Relaxed surfaces of ZnMn4O5 (I-4)

Miller indices refer to the conventional cell with roughly a = 7.4 Å, c = 4.7 Å. A slab's termination, or an adsorbate's site, needn't be the most stable one. Unless it was free, the lattice is the bulk crystal's, which may come from another functional.

A (210) slab (28 Mn, 35 O and 7 Zn atoms), relaxed in r2SCAN:
70
Lattice="4.6504 0 0 0 16.5623 0 0 0 24.2046" pbc="T T F"
O 1.298 1.773 7.141
O 0.986 8.431 7.216
O 0.997 4.97 7.314
O 1.036 11.753 7.272
O 0.972 15.284 7.315
Mn 0.116 3.237 7.442
Mn 0.19 6.71 7.383
Zn 0.225 10.105 7.449
Mn 0.29 13.507 7.377
Mn 0.072 0.421 7.545
Mn 2.287 8.354 8.738
Mn 2.272 14.889 8.707
Mn 2.4 1.686 8.832
Zn 2.264 5.057 8.779
O 3.405 6.659 8.806
O 3.425 10.046 8.762
O 3.526 13.368 8.842
O 3.397 3.454 8.878
Mn 2.324 11.759 8.853
O 3.445 16.533 8.932
O 1.128 1.614 10.437
O 1.148 8.299 10.444
Mn 4.597 9.924 10.417
Mn 0.015 3.329 10.45
O 1.149 5.009 10.452
Mn 4.61 6.668 10.474
O 1.161 11.567 10.51
Mn 0.02 13.252 10.521
O 1.159 14.942 10.475
Zn 0.02 16.533 10.52
Mn 2.299 1.63 12.13
O 3.511 3.253 12.106
Mn 2.299 4.875 12.081
O 3.485 6.541 12.133
Mn 2.311 8.212 12.093
O 3.448 9.915 12.095
Zn 2.314 11.534 12.105
O 3.448 13.153 12.115
Mn 2.311 14.856 12.117
O 3.486 16.527 12.078
Zn 0.02 6.535 13.691
O 1.159 8.126 13.736
Mn 0.02 9.816 13.689
O 1.161 11.501 13.7
Mn 4.61 16.401 13.737
O 1.149 1.497 13.759
Mn 0.015 3.177 13.761
O 1.127 4.892 13.774
Mn 4.597 13.144 13.793
O 1.148 14.769 13.766
O 3.396 3.051 15.334
O 3.445 6.535 15.278
Zn 2.264 1.448 15.433
Mn 2.399 4.82 15.378
O 3.526 9.7 15.368
Mn 2.324 11.309 15.357
O 3.425 13.022 15.448
O 3.405 16.408 15.405
Mn 2.272 8.179 15.503
Mn 2.287 14.714 15.472
Mn 0.071 6.084 16.664
Mn 0.116 3.268 16.77
Mn 0.29 9.56 16.833
Zn 0.225 12.962 16.761
Mn 0.19 16.357 16.827
O 0.997 1.535 16.897
O 0.972 7.783 16.894
O 1.036 11.314 16.938
O 0.986 14.636 16.994
O 1.297 4.732 17.07

A (132) slab (28 Mn, 35 O and 7 Zn atoms), relaxed in r2SCAN with the first 30 atoms held:
70
Lattice="5.7772 0 0 -2.2503 13.3945 0 0 0 24.1336" pbc="T T F"
Mn 1.837 2.652 10.429
O 3.785 3.264 10.409
O 1.678 8.694 10.434
Zn 1.659 10.663 10.447
O 3.517 11.322 10.433
Mn 3.527 13.365 10.401
O 1.91 0.629 10.461
Mn 3.728 5.275 10.459
O -0.122 5.938 10.464
Mn -0.222 7.943 10.471
Mn 2.7 8.036 12.032
O 0.707 11.329 12.04
O 4.828 0.609 12.095
Mn 4.728 2.614 12.102
O 0.851 3.365 12.065
Zn 0.831 5.334 12.078
O 2.689 5.993 12.064
O -1.168 8.694 12.091
Mn -1.241 10.718 12.06
Mn 0.65 13.34 12.089
Zn 0.004 0.005 13.708
O 1.861 0.664 13.694
Mn 1.872 2.707 13.662
O 3.782 3.365 13.722
Mn 3.708 5.389 13.69
O -0.121 6 13.671
Mn -0.178 8.011 13.72
O 1.75 8.675 13.725
Mn 1.65 10.679 13.732
O 3.55 11.431 13.695
O 3.675 11.191 7.082
O -0.25 6.054 7.213
O 1.607 8.802 7.234
O 1.667 0.567 7.266
O 3.723 3.258 7.251
Mn 1.855 10.706 7.349
Mn 2.026 2.413 7.367
Mn 3.851 5.152 7.392
Mn 3.502 13.031 7.446
Zn 0.023 7.871 7.456
Mn 0.827 5.315 8.729
Mn 2.665 8.029 8.735
O 4.711 0.646 8.805
Zn 4.754 2.614 8.78
O 0.823 3.281 8.779
O 2.726 6.007 8.82
O -1.176 8.633 8.795
Mn -1.208 10.629 8.791
O 0.691 11.298 8.844
Mn 0.548 13.301 8.761
Mn 2.931 0.129 15.329
O 4.864 0.701 15.324
O 2.698 6.058 15.347
O -1.297 8.781 15.274
O 0.631 11.507 15.297
Mn 4.794 2.71 15.388
O 0.936 3.387 15.369
Zn 2.685 8.002 15.374
Mn -1.275 10.813 15.397
Mn 0.778 5.373 15.456
Mn -0.012 8.317 16.647
Zn 2.131 2.597 16.694
Mn 1.619 10.527 16.694
Mn 3.966 5.374 16.77
O -0.234 6.407 16.807
Mn -2.058 13.262 16.85
O 1.868 0.777 16.934
O 3.738 3.476 16.941
O 3.324 11.428 16.878
O 1.808 8.666 16.999
